Relaxed structures from a DFT study of W(NtBu)2(NMe2)2 adsorbed on hydroxylated bixbyite Y2O3(111), with 3.1 bridging OH per nm²

They can include metastable forms and reference structures, such as a clean host or a free molecule. Learned potentials proposed many of the starting structures, and made any amorphous part.

A slab (C12H42N4O78WY48), relaxed in r2SCAN+rVV10 with the first 49 atoms held:
185
Lattice="14.9658 0 0 -7.4829 12.9608 0 0 0 35" pbc="T T F"
H -1.825 3.313 5.002
H 5.525 9.718 5.001
H -3.696 12.884 5
H 0.259 6.599 5.153
H -1.896 9.438 5.152
H 1.629 9.884 5.155
O -1.912 3.443 5.949
O 5.454 9.578 5.948
O -3.539 12.895 5.947
O 0.044 6.606 6.089
O -1.782 9.615 6.089
O 1.737 9.692 6.09
O 3.625 6.319 6.573
O -3.821 6.657 6.573
O 0.195 12.936 6.573
O 10.947 0.073 6.771
O 9.253 3.142 6.771
O 2.075 3.438 6.77
O 5.58 3.372 6.772
O 7.615 6.438 6.772
O 9.425 9.44 6.77
Y -1.958 5.545 7.085
Y 3.656 8.487 7.086
Y -1.699 11.879 7.085
Y 3.739 2.058 7.239
Y 7.326 2.067 7.162
Y 11.31 2.204 7.24
Y 9.509 5.306 7.162
Y 5.612 5.577 7.162
Y 7.397 8.688 7.24
Y 1.765 5.472 7.426
Y -0.001 8.637 7.362
Y -3.624 8.691 7.426
Y 1.857 11.748 7.427
Y 0.221 2.395 7.503
Y -5.519 11.567 7.505
Y 5.295 11.95 7.504
O 1.839 0.818 7.775
O 13.335 1.179 7.775
O 7.274 10.954 7.776
O 5.481 0.798 8.087
O 11.531 4.343 8.086
O -0.264 4.528 8.118
O 5.435 7.81 8.087
O 3.69 10.464 8.118
O -3.429 10.92 8.118
O -1.657 7.545 8.301
O 1.773 7.75 8.301
O -0.12 10.617 8.302
O 7.584 2.344 9.306
O 5.733 5.247 9.304
O 9.161 5.413 9.31
O 11.025 1.934 9.477
O 3.634 2.419 9.472
O 7.786 8.584 9.493
O 2.04 5.137 9.629
O 2.011 12.175 9.637
O 0.235 2.153 9.745
O -4.052 8.619 9.663
O 5.483 12.081 9.733
O -5.722 11.661 9.752
Y 2.102 0.933 10.126
Y 13.098 1.345 10.105
Y 7.229 10.671 10.078
Y 5.62 1.338 10.183
Y 10.982 4.171 10.176
Y 5.851 7.411 10.193
Y 0.007 4.344 10.354
Y 7.488 4.33 10.396
Y -3.703 10.776 10.361
Y 3.701 10.79 10.35
Y 9.128 1.244 10.487
Y 3.984 4.426 10.45
Y 1.895 7.253 10.503
Y 9.333 7.287 10.52
Y -2.123 7.694 10.515
Y 0.265 10.976 10.503
O -0.257 6.523 10.939
O 1.954 9.471 10.899
O -1.682 9.899 10.917
O 12.94 3.479 11.001
O 5.463 9.465 11.002
O -3.445 12.953 11.045
O 7.2 0.106 11.149
O 11.288 6.165 11.116
O 3.981 6.661 11.144
O 5.776 3.223 11.356
O 7.415 6.35 11.445
O 9.279 3.462 11.47
O 13.198 0.856 12.333
O 7.59 11.002 12.3
O 1.643 1.074 12.361
O 3.439 4.227 12.535
O 9.552 0.873 12.571
O 0.3 4.177 12.57
O -3.982 10.552 12.626
O 3.675 11.102 12.59
O 1.729 7.293 12.73
O 9.502 7.801 12.71
O 0.328 10.809 12.74
O -2.045 7.803 12.822
Y -1.705 3.158 13.19
Y -0.237 6.398 13.208
Y 2.041 9.455 13.173
Y 5.504 9.865 13.196
Y -1.676 9.996 13.165
Y -3.826 12.837 13.248
Y 14.952 0.015 13.291
Y -3.707 6.448 13.32
Y 3.672 6.356 13.385
Y 9.042 9.803 13.409
Y 0.107 12.955 13.415
Y 5.426 3.292 13.498
Y 11.304 0.151 13.578
Y 9.348 2.961 13.645
Y 1.966 3.073 13.575
Y 7.583 6.609 13.654
O 7.301 2.185 13.845
O 5.726 5.447 13.845
O -2.033 5.177 13.88
O 3.976 8.515 13.872
O -1.894 12.098 13.896
O 11.41 2.329 14.048
O 7.207 8.713 14.048
O 3.815 1.912 14.091
O 9.437 5.261 14.21
O 0.035 8.647 14.465
O -0.033 2.013 14.57
O -5.729 11.902 14.556
O 5.731 11.894 14.556
O 2.124 5.117 14.783
O 1.962 12.475 14.876
H -3.991 9.171 15.331
H 0.08 8.679 15.424
H -0.277 2.046 15.498
H 5.834 11.681 15.487
H -5.636 12.071 15.497
H 9.301 8.511 15.58
H 2.061 5.269 15.728
N 10.846 7.084 15.707
H 5.466 7.579 15.713
H -2.095 7.686 15.8
H 1.884 12.22 15.797
C -4.616 8.441 15.888
N 9.173 3.445 16.19
H -2.39 6.004 16.242
W 9.459 5.531 16.267
H 5.182 5.943 16.334
N 7.851 6.331 16.302
C -2.794 7.013 16.323
H 11.233 3.041 16.43
H 7.07 3.517 16.352
H 10.187 1.633 16.554
H 7.78 1.923 16.625
C 5.492 6.953 16.607
H 7.342 8.949 16.609
C 10.269 2.7 16.809
C 7.919 2.997 16.798
H -4.587 8.765 16.94
C 6.886 6.933 17.237
H 4.78 7.364 17.328
H -2.826 7.312 17.379
C 7.314 8.373 17.537
H 10.25 2.796 17.903
H 7.909 3.178 17.884
N 10.034 5.5 17.946
H 8.298 8.39 18.011
H 6.594 8.836 18.216
H 6.521 5.106 18.345
C 6.83 6.135 18.537
H -2.278 5.634 18.658
H 12.103 3.968 18.76
H 7.808 6.12 19.01
C 12.055 4.953 19.225
H 6.11 6.592 19.22
C 10.602 5.452 19.267
H -3.839 7.564 19.273
H 9.837 3.479 19.786
C 10.559 6.859 19.882
H 9.53 7.217 19.95
C 9.792 4.5 20.164
H 8.745 4.797 20.215
H -2.512 4.878 20.239
H 10.988 6.848 20.887
H 10.203 4.51 21.175

A slab (C12H42N4O78WY48), relaxed in r2SCAN+rVV10 with the first 49 atoms held:
185
Lattice="14.9658 0 0 -7.4829 12.9608 0 0 0 35" pbc="T T F"
H -1.825 3.313 5.002
H 5.525 9.718 5.001
H -3.696 12.884 5
H 0.259 6.599 5.153
H -1.896 9.438 5.152
H 1.629 9.884 5.155
O -1.912 3.443 5.949
O 5.454 9.578 5.948
O -3.539 12.895 5.947
O 0.044 6.606 6.089
O -1.782 9.615 6.089
O 1.737 9.692 6.09
O 3.625 6.319 6.573
O -3.821 6.657 6.573
O 0.195 12.936 6.573
O 10.947 0.073 6.771
O 9.253 3.142 6.771
O 2.075 3.438 6.77
O 5.58 3.372 6.772
O 7.615 6.438 6.772
O 9.425 9.44 6.77
Y -1.958 5.545 7.085
Y 3.656 8.487 7.086
Y -1.699 11.879 7.085
Y 3.739 2.058 7.239
Y 7.326 2.067 7.162
Y 11.31 2.204 7.24
Y 9.509 5.306 7.162
Y 5.612 5.577 7.162
Y 7.397 8.688 7.24
Y 1.765 5.472 7.426
Y -0.001 8.637 7.362
Y -3.624 8.691 7.426
Y 1.857 11.748 7.427
Y 0.221 2.395 7.503
Y -5.519 11.567 7.505
Y 5.295 11.95 7.504
O 1.839 0.818 7.775
O 13.335 1.179 7.775
O 7.274 10.954 7.776
O 5.481 0.798 8.087
O 11.531 4.343 8.086
O -0.264 4.528 8.118
O 5.435 7.81 8.087
O 3.69 10.464 8.118
O -3.429 10.92 8.118
O -1.657 7.545 8.301
O 1.773 7.75 8.301
O -0.12 10.617 8.302
O 7.585 2.3 9.327
O 5.702 5.225 9.318
O 9.173 5.37 9.312
O 11.007 1.917 9.5
O 3.651 2.452 9.485
O 7.783 8.582 9.467
O 2.05 5.152 9.642
O -4.038 8.603 9.633
O 0.228 2.148 9.726
O -5.741 11.687 9.729
O 5.506 12.078 9.724
O 1.985 12.162 9.659
Y 2.101 0.951 10.098
Y 13.089 1.339 10.097
Y 7.252 10.661 10.105
Y 5.63 1.336 10.208
Y 10.969 4.164 10.199
Y 5.838 7.413 10.186
Y 0.009 4.323 10.312
Y -3.749 10.789 10.311
Y 3.731 10.793 10.304
Y 7.49 4.304 10.393
Y 3.974 4.441 10.5
Y 1.857 7.309 10.523
Y 9.346 7.288 10.47
Y -2.109 7.674 10.525
Y 0.21 10.948 10.544
Y 9.104 1.21 10.573
O -0.23 6.481 10.902
O 1.96 9.537 10.902
O -1.763 9.898 10.903
O 4.014 0.022 10.983
O 12.936 3.472 10.984
O 5.498 9.449 11.004
O 7.187 0.057 11.235
O 11.309 6.178 11.179
O 3.916 6.716 11.157
O 7.417 6.347 11.355
O 5.819 3.207 11.46
O 9.258 3.373 11.472
O 13.188 0.859 12.329
O 1.636 1.121 12.341
O 7.618 10.986 12.346
O 0.279 4.123 12.518
O -4.082 10.663 12.505
O 3.811 11.161 12.473
O 3.421 4.287 12.607
O 9.481 7.849 12.574
O 9.448 0.849 12.735
O 1.616 7.489 12.84
O -1.852 7.784 12.838
O 0.167 10.61 12.887
Y -0.208 6.243 13.142
Y 2.194 9.687 13.146
Y -2.017 9.991 13.13
Y -1.736 3.158 13.172
Y 5.632 9.863 13.201
Y -3.886 12.912 13.174
Y 14.964 -0.001 13.277
Y 3.619 6.48 13.38
Y -3.742 6.568 13.401
Y 11.333 0.125 13.546
Y 7.648 6.606 13.501
Y 1.932 3.08 13.579
Y 5.381 3.437 13.608
Y 9.176 9.736 13.568
Y 0.098 12.767 13.577
Y 9.39 3.037 13.697
O 5.662 5.633 13.702
O -1.99 12.124 13.779
O -2.071 5.183 13.865
O 9.38 5.267 13.905
O 4.006 8.6 13.868
O 11.398 2.318 14.045
O 3.798 1.966 14.125
O 7.285 8.69 14.098
O 7.259 2.136 14.289
O -0.054 2.029 14.558
O 2.182 11.709 14.59
O 5.741 11.918 14.556
O -5.698 11.991 14.554
O 1.824 5.234 14.686
O -3.881 8.749 14.678
H -0.316 2.043 15.483
H 2.095 11.566 15.533
H 5.829 11.706 15.489
H -5.575 12.202 15.483
H 1.728 5.37 15.632
H -3.73 8.749 15.627
H 11.332 4.159 15.739
H 7.817 5.187 15.874
H 5.169 0.29 16.036
N 6.145 3.9 15.999
H 4.214 4.723 16.133
H 6.231 6.003 16.058
N 7.276 0.114 16.173
H -1.737 11.607 16.228
H 11.528 1.723 16.305
W 7.348 2.215 16.362
N 9.078 2.732 16.361
C 6.837 5.139 16.36
H 4.304 2.982 16.471
C -1.559 12.643 16.542
C 4.824 3.933 16.607
H 10.166 5.174 16.606
C 10.878 4.353 16.711
H 0.667 11.313 16.948
H 1.74 12.745 16.914
C 0.718 12.406 17.083
C 11.184 1.948 17.317
C 10.178 3.106 17.262
H 11.669 4.661 17.401
H 7.007 5.204 17.446
H -1.7 12.715 17.627
H 4.869 4.165 17.68
H 10.728 1.064 17.766
H 12.044 2.234 17.928
N 6.825 2.142 18.065
H 0.479 12.613 18.133
C 9.679 3.405 18.67
H 8.974 4.237 18.656
H 4.534 0.868 18.779
H 4.181 2.596 18.877
H 9.174 2.539 19.093
C 4.735 1.781 19.34
H 10.522 3.673 19.311
C 6.243 2.084 19.383
H 6.027 4.246 19.519
H -0.8 12.955 19.817
C 6.445 3.427 20.105
C 6.923 0.982 20.213
H 8.007 1.102 20.211
H 7.503 3.628 20.269
H 4.359 1.648 20.357
H 5.943 3.405 21.075
H 6.573 1.026 21.247

A slab (C12H42N4O78WY48), relaxed in r2SCAN+rVV10 with the first 49 atoms held:
185
Lattice="14.9658 0 0 -7.4829 12.9608 0 0 0 35" pbc="T T F"
H -1.825 3.313 5.002
H 5.525 9.718 5.001
H -3.696 12.884 5
H 0.259 6.599 5.153
H -1.896 9.438 5.152
H 1.629 9.884 5.155
O -1.912 3.443 5.949
O 5.454 9.578 5.948
O -3.539 12.895 5.947
O 0.044 6.606 6.089
O -1.782 9.615 6.089
O 1.737 9.692 6.09
O 3.625 6.319 6.573
O -3.821 6.657 6.573
O 0.195 12.936 6.573
O 10.947 0.073 6.771
O 9.253 3.142 6.771
O 2.075 3.438 6.77
O 5.58 3.372 6.772
O 7.615 6.438 6.772
O 9.425 9.44 6.77
Y -1.958 5.545 7.085
Y 3.656 8.487 7.086
Y -1.699 11.879 7.085
Y 3.739 2.058 7.239
Y 7.326 2.067 7.162
Y 11.31 2.204 7.24
Y 9.509 5.306 7.162
Y 5.612 5.577 7.162
Y 7.397 8.688 7.24
Y 1.765 5.472 7.426
Y -0.001 8.637 7.362
Y -3.624 8.691 7.426
Y 1.857 11.748 7.427
Y 0.221 2.395 7.503
Y -5.519 11.567 7.505
Y 5.295 11.95 7.504
O 1.839 0.818 7.775
O 13.335 1.179 7.775
O 7.274 10.954 7.776
O 5.481 0.798 8.087
O 11.531 4.343 8.086
O -0.264 4.528 8.118
O 5.435 7.81 8.087
O 3.69 10.464 8.118
O -3.429 10.92 8.118
O -1.657 7.545 8.301
O 1.773 7.75 8.301
O -0.12 10.617 8.302
O 7.585 2.295 9.325
O 5.705 5.226 9.317
O 9.172 5.378 9.312
O 11.012 1.918 9.499
O 3.649 2.451 9.485
O 7.781 8.579 9.473
O 2.058 5.157 9.644
O -4.04 8.597 9.633
O 0.23 2.155 9.722
O -5.745 11.681 9.726
O 5.504 12.077 9.725
O 1.984 12.162 9.662
Y 2.096 0.948 10.092
Y 13.093 1.341 10.099
Y 7.249 10.661 10.106
Y 5.625 1.334 10.208
Y 10.979 4.171 10.194
Y 5.84 7.414 10.186
Y 0.016 4.329 10.309
Y -3.751 10.784 10.307
Y 3.729 10.797 10.312
Y 7.487 4.299 10.389
Y 3.982 4.436 10.504
Y 1.875 7.306 10.533
Y 9.345 7.286 10.477
Y -2.108 7.679 10.523
Y 0.214 10.952 10.548
Y 9.11 1.213 10.57
O -0.221 6.495 10.899
O 1.962 9.533 10.914
O -1.759 9.902 10.901
O 4.008 0.012 10.968
O 12.946 3.478 10.983
O 5.49 9.451 11.004
O 7.187 0.067 11.245
O 11.314 6.181 11.185
O 3.936 6.709 11.181
O 9.27 3.382 11.441
O 7.402 6.336 11.375
O 5.822 3.198 11.46
O 13.186 0.847 12.324
O 1.606 1.109 12.318
O 7.615 10.977 12.348
O 0.292 4.148 12.516
O -4.085 10.642 12.498
O 3.794 11.16 12.494
O 3.44 4.293 12.607
O 9.478 7.839 12.58
O 9.449 0.852 12.737
O -1.846 7.796 12.835
O 1.631 7.477 12.863
O 0.173 10.642 12.878
Y -0.21 6.261 13.133
Y -2.014 10.001 13.129
Y -1.718 3.169 13.172
Y 2.193 9.682 13.162
Y 5.629 9.861 13.204
Y -3.915 12.894 13.155
Y 7.472 12.954 13.277
Y 3.643 6.457 13.413
Y -3.735 6.581 13.41
Y 7.647 6.59 13.516
Y 11.333 0.135 13.56
Y 1.936 3.08 13.561
Y 5.37 3.377 13.634
Y 9.17 9.727 13.568
Y 0.074 12.786 13.566
Y 9.439 3.062 13.653
O -2.01 12.147 13.764
O -2.061 5.196 13.873
O 5.693 5.563 13.852
O 4.013 8.591 13.87
O 3.764 1.934 14.038
O 11.438 2.325 14.01
O 9.396 5.292 13.954
O 7.279 8.677 14.095
O 7.366 2.306 14.305
O -0.04 2.031 14.551
O 2.144 11.714 14.639
O 5.735 11.913 14.562
O -5.71 11.977 14.554
O 1.927 5.192 14.724
O -3.878 8.755 14.677
H -0.29 2.053 15.478
H 5.826 11.694 15.493
H -5.576 12.189 15.481
H -3.701 8.773 15.621
H 0.132 10.533 15.633
H -1.635 10.769 15.618
H 1.993 11.648 15.585
H 1.805 5.335 15.666
N 7.16 0.203 16.133
H 10.095 0.534 16.196
N 9.357 2.505 16.163
N 5.63 3.197 16.18
H 6.915 4.878 16.24
H 5.217 5.264 16.343
C -0.749 10.717 16.253
H 11.315 1.81 16.425
W 7.353 2.004 16.364
H 10.735 4.068 16.422
H 9.058 4.587 16.413
H 4.148 1.752 16.513
C 10.291 1.5 16.666
H 3.605 3.422 16.697
C 5.967 4.535 16.668
C 9.724 3.793 16.753
C 4.442 2.732 16.882
H -2.759 12.364 16.889
H -0.857 9.888 16.957
C -0.639 12.04 17.029
H 1.401 11.585 17.63
C -2.005 12.285 17.677
H 10.203 1.364 17.752
H 6.048 4.56 17.758
H 9.709 3.759 17.851
H 4.607 2.69 17.971
N 7.387 2.192 18.14
C 0.452 11.878 18.089
H 5.481 0.25 18.247
H -2.274 11.458 18.342
H 0.604 12.82 18.608
H 0.179 11.107 18.814
H 7.903 4.567 19.278
C 7.485 2.447 19.558
H 9.652 2.691 19.644
H 6.221 4.217 19.716
H 9.117 1.021 19.861
C 7.259 3.931 19.888
H 5.433 1.848 19.958
C 8.879 2.06 20.084
H 6.615 0.552 20.201
C 6.437 1.621 20.32
H 7.488 4.113 20.941
H 8.91 2.19 21.169
H 6.48 1.86 21.385

A slab (C12H42N4O78WY48), relaxed in r2SCAN+rVV10 with the first 49 atoms held:
185
Lattice="14.9658 0 0 -7.4829 12.9608 0 0 0 35" pbc="T T F"
H -1.825 3.313 5.002
H 5.525 9.718 5.001
H -3.696 12.884 5
H 0.259 6.599 5.153
H -1.896 9.438 5.152
H 1.629 9.884 5.155
O -1.912 3.443 5.949
O 5.454 9.578 5.948
O -3.539 12.895 5.947
O 0.044 6.606 6.089
O -1.782 9.615 6.089
O 1.737 9.692 6.09
O 3.625 6.319 6.573
O -3.821 6.657 6.573
O 0.195 12.936 6.573
O 10.947 0.073 6.771
O 9.253 3.142 6.771
O 2.075 3.438 6.77
O 5.58 3.372 6.772
O 7.615 6.438 6.772
O 9.425 9.44 6.77
Y -1.958 5.545 7.085
Y 3.656 8.487 7.086
Y -1.699 11.879 7.085
Y 3.739 2.058 7.239
Y 7.326 2.067 7.162
Y 11.31 2.204 7.24
Y 9.509 5.306 7.162
Y 5.612 5.577 7.162
Y 7.397 8.688 7.24
Y 1.765 5.472 7.426
Y -0.001 8.637 7.362
Y -3.624 8.691 7.426
Y 1.857 11.748 7.427
Y 0.221 2.395 7.503
Y -5.519 11.567 7.505
Y 5.295 11.95 7.504
O 1.839 0.818 7.775
O 13.335 1.179 7.775
O 7.274 10.954 7.776
O 5.481 0.798 8.087
O 11.531 4.343 8.086
O -0.264 4.528 8.118
O 5.435 7.81 8.087
O 3.69 10.464 8.118
O -3.429 10.92 8.118
O -1.657 7.545 8.301
O 1.773 7.75 8.301
O -0.12 10.617 8.302
O 7.587 2.322 9.318
O 5.724 5.255 9.311
O 9.178 5.413 9.327
O 11.013 1.931 9.486
O 3.638 2.445 9.467
O 7.797 8.569 9.5
O 2.047 5.159 9.633
O 1.991 12.155 9.643
O 0.229 2.142 9.727
O -4.046 8.595 9.659
O -5.734 11.687 9.724
O 5.505 12.081 9.727
Y 2.103 0.946 10.105
Y 13.089 1.34 10.098
Y 7.257 10.662 10.098
Y 5.623 1.345 10.186
Y 10.989 4.203 10.208
Y 5.871 7.413 10.2
Y 0.01 4.316 10.311
Y -3.734 10.791 10.304
Y 3.73 10.803 10.312
Y 7.489 4.33 10.393
Y 9.129 1.217 10.501
Y 3.977 4.446 10.47
Y 1.888 7.293 10.525
Y -2.108 7.665 10.544
Y 0.22 10.91 10.524
Y 9.362 7.275 10.572
O -0.212 6.481 10.902
O 1.98 9.517 10.902
O -1.761 9.885 10.902
O 4.029 0.033 11.004
O 12.936 3.46 10.983
O 5.486 9.462 10.984
O 7.187 0.029 11.157
O 11.319 6.191 11.235
O 3.956 6.701 11.179
O 5.756 3.245 11.356
O 9.274 3.432 11.461
O 7.412 6.326 11.471
O 13.173 0.853 12.342
O 1.639 1.101 12.346
O 7.624 10.989 12.329
O 0.285 4.091 12.505
O -4.093 10.676 12.474
O 3.767 11.138 12.518
O 9.537 0.816 12.607
O 3.423 4.282 12.574
O 9.503 7.754 12.733
O 1.663 7.461 12.838
O 0.184 10.611 12.84
O -1.794 7.796 12.887
Y -0.165 6.215 13.129
Y 2.175 9.655 13.142
Y -2.008 10.012 13.146
Y -1.761 3.135 13.174
Y 5.61 9.875 13.171
Y -3.879 12.902 13.201
Y 7.48 12.956 13.278
Y 3.662 6.432 13.4
Y 0.057 12.851 13.381
Y 5.416 3.317 13.502
Y 9.187 9.747 13.546
Y 11.327 0.13 13.58
Y 9.293 2.938 13.609
Y 1.942 3.074 13.568
Y -3.627 6.657 13.577
O 7.251 2.082 13.703
Y 7.636 6.61 13.695
O -2.025 5.171 13.778
O 5.709 5.487 13.905
O 4.025 8.572 13.865
O -1.973 12.126 13.869
O 7.254 8.708 14.039
O 3.793 1.96 14.098
O 11.359 2.303 14.127
O 9.48 5.214 14.289
O -0.056 2.027 14.553
O -3.754 8.988 14.592
O 5.748 11.896 14.558
O -5.713 11.969 14.556
O 1.841 5.221 14.678
O 2.033 11.922 14.687
H -0.3 2.028 15.483
H -3.586 8.985 15.536
H 5.866 11.662 15.482
H -5.574 12.152 15.489
H 1.765 5.353 15.626
H 1.963 11.771 15.633
H 5.696 7.744 15.728
H 6.552 4.185 15.871
N 8.5 3.375 15.999
H 12.096 4.298 16.023
H 8.747 1.29 16.13
H 6.633 2.402 16.052
H -1.713 5.6 16.22
N 11.226 6.224 16.172
H 7.713 9.135 16.28
C 7.08 3.358 16.357
W 9.362 5.256 16.362
N 8.058 6.506 16.355
H 10.211 2.233 16.472
C -2.704 5.251 16.534
C 9.127 2.212 16.607
H 5.398 6.238 16.614
C 5.758 7.265 16.706
H -2.626 7.849 16.941
H -4.401 8.079 16.925
C -3.602 7.355 17.084
C 7.19 7.282 17.252
C 7.696 8.73 17.294
H 6.937 3.471 17.443
H 5.101 7.808 17.392
H -2.698 5.086 17.619
H 8.902 2.133 17.679
H 8.693 8.777 17.736
H 7.025 9.34 17.906
N 9.677 4.842 18.067
H -3.656 7.043 18.134
H 6.809 5.687 18.659
C 7.181 6.712 18.665
H 11.912 3.477 18.807
H 10.579 2.321 18.889
H 8.184 6.707 19.086
H 6.53 7.316 19.302
C 11.011 3.204 19.357
C 10.006 4.368 19.389
H 8.232 3.115 19.519
H 11.609 5.779 19.828
C 8.733 3.886 20.105
C 10.628 5.505 20.219
H 9.991 6.391 20.208
H 8.036 4.708 20.259
H 11.3 2.942 20.377
H 8.992 3.466 21.079
H 10.754 5.183 21.255

A slab (H12O78Y48), relaxed in r2SCAN+rVV10 with the first 49 atoms held:
138
Lattice="14.9658 0 0 -7.4829 12.9608 0 0 0 28" pbc="T T F"
H -1.825 3.313 5.002
H 5.525 9.718 5.001
H -3.696 12.884 5
H 0.259 6.599 5.153
H -1.896 9.438 5.152
H 1.629 9.884 5.155
O -1.912 3.443 5.949
O 5.454 9.578 5.948
O -3.539 12.895 5.947
O 0.044 6.606 6.089
O -1.782 9.615 6.089
O 1.737 9.692 6.09
O 3.625 6.319 6.573
O -3.821 6.657 6.573
O 0.195 12.936 6.573
O 10.947 0.073 6.771
O 9.253 3.142 6.771
O 2.075 3.438 6.77
O 5.58 3.372 6.772
O 7.615 6.438 6.772
O 9.425 9.44 6.77
Y -1.958 5.545 7.085
Y 3.656 8.487 7.086
Y -1.699 11.879 7.085
Y 3.739 2.058 7.239
Y 7.326 2.067 7.162
Y 11.31 2.204 7.24
Y 9.509 5.306 7.162
Y 5.612 5.577 7.162
Y 7.397 8.688 7.24
Y 1.765 5.472 7.426
Y -0.001 8.637 7.362
Y -3.624 8.691 7.426
Y 1.857 11.748 7.427
Y 0.221 2.395 7.503
Y -5.519 11.567 7.505
Y 5.295 11.95 7.504
O 1.839 0.818 7.775
O 13.335 1.179 7.775
O 7.274 10.954 7.776
O 5.481 0.798 8.087
O 11.531 4.343 8.086
O -0.264 4.528 8.118
O 5.435 7.81 8.087
O 3.69 10.464 8.118
O -3.429 10.92 8.118
O -1.657 7.545 8.301
O 1.773 7.75 8.301
O -0.12 10.617 8.302
O 7.57 2.342 9.295
O 5.723 5.245 9.303
O 9.167 5.421 9.305
O 11.035 1.926 9.466
O 3.636 2.426 9.479
O 7.784 8.589 9.489
O 2.038 5.139 9.64
O 2.012 12.16 9.633
O 0.233 2.157 9.749
O -4.05 8.618 9.66
O 5.485 12.082 9.737
O -5.724 11.662 9.754
Y 2.101 0.937 10.128
Y 13.1 1.346 10.113
Y 7.226 10.675 10.08
Y 5.618 1.345 10.186
Y 10.987 4.155 10.159
Y 5.837 7.421 10.189
Y 0.003 4.348 10.366
Y 7.484 4.325 10.365
Y -3.705 10.783 10.366
Y 3.706 10.787 10.361
Y 9.126 1.229 10.462
Y 3.983 4.432 10.467
Y 1.894 7.256 10.519
Y 9.333 7.3 10.502
Y -2.128 7.701 10.524
Y 0.265 10.975 10.505
O -0.267 6.533 10.947
O 1.956 9.472 10.909
O -1.685 9.898 10.916
O 12.933 3.482 11.019
O 5.471 9.464 11.017
O -3.446 12.957 11.039
O 7.198 0.111 11.147
O 11.282 6.144 11.12
O 3.983 6.668 11.157
O 5.796 3.232 11.381
O 9.276 3.404 11.384
O 7.412 6.359 11.409
O 13.193 0.875 12.347
O 7.587 11.014 12.301
O 1.646 1.084 12.363
O 9.558 0.863 12.542
O 0.295 4.186 12.584
O 3.462 4.244 12.554
O -3.979 10.572 12.637
O 3.69 11.1 12.595
O 1.724 7.297 12.749
O 9.539 7.843 12.69
O 0.323 10.815 12.737
O -2.097 7.806 12.826
Y -1.713 3.17 13.22
Y -0.27 6.43 13.216
Y 2.041 9.471 13.188
Y 5.512 9.849 13.226
Y -1.685 10.003 13.164
Y -3.819 12.852 13.248
Y -0.017 0.032 13.295
Y 11.197 6.365 13.268
Y 7.604 0.006 13.417
Y 3.679 6.369 13.417
Y 9.025 9.828 13.408
Y 9.359 3.027 13.535
Y 5.452 3.315 13.534
Y 11.292 0.157 13.585
Y 1.977 3.09 13.581
Y 7.63 6.574 13.563
O 7.348 2.217 13.907
O -2.045 5.199 13.888
O 9.353 5.228 13.922
O 5.742 5.477 13.918
O 3.967 8.525 13.894
O -1.885 12.116 13.888
O 3.834 1.927 14.086
O 11.378 2.343 14.072
O 7.248 8.699 14.062
O 0.001 8.65 14.458
O -0.029 2.022 14.579
O -5.724 11.918 14.559
O 5.738 11.898 14.557
O 2.169 5.099 14.811
O 1.967 12.39 14.845
H 0.026 8.669 15.418
H -0.265 2.059 15.509
H 5.83 11.698 15.493
H -5.647 12.108 15.497
H 2.088 5.245 15.756
H 1.882 12.225 15.786

The free adsorbate (C12H30N4W), relaxed in r2SCAN+rVV10:
47
C12H30N4W
W 0.286 -0.242 -0.693
C -2.148 2.647 0.221
C -2.461 1.163 0
C -3.616 1.016 -0.998
C -2.838 0.503 1.331
N -1.3 0.52 -0.548
H -1.863 3.117 -0.721
H -1.318 2.754 0.922
H -3.019 3.17 0.624
H -3.84 -0.04 -1.164
H -4.516 1.506 -0.622
H -3.348 1.466 -1.955
H -2.019 0.606 2.044
H -3.031 -0.561 1.182
H -3.732 0.967 1.754
C 0.746 -1.458 2.945
C 1.57 -0.409 2.19
C 1.294 0.986 2.762
C 3.064 -0.734 2.309
N 1.205 -0.44 0.802
H -0.318 -1.236 2.853
H 0.926 -2.45 2.527
H 1.014 -1.471 4.004
H 1.86 1.738 2.209
H 0.233 1.224 2.674
H 1.58 1.036 3.815
H 3.271 -1.718 1.887
H 3.377 -0.73 3.355
H 3.656 0.005 1.767
C 0.873 -3.166 -1.204
N -0.009 -2.038 -1.433
C -1.14 -2.401 -2.266
H 1.299 -3.533 -2.148
H 1.691 -2.884 -0.544
H 0.325 -4.001 -0.743
H -0.808 -2.74 -3.257
H -1.806 -1.551 -2.399
H -1.71 -3.224 -1.811
C 0.808 1.728 -2.928
N 1.365 0.893 -1.88
C 2.81 1.003 -1.818
H 1.094 2.779 -2.779
H -0.278 1.663 -2.932
H 1.178 1.423 -3.916
H 3.205 0.396 -1.006
H 3.113 2.047 -1.653
H 3.273 0.671 -2.757
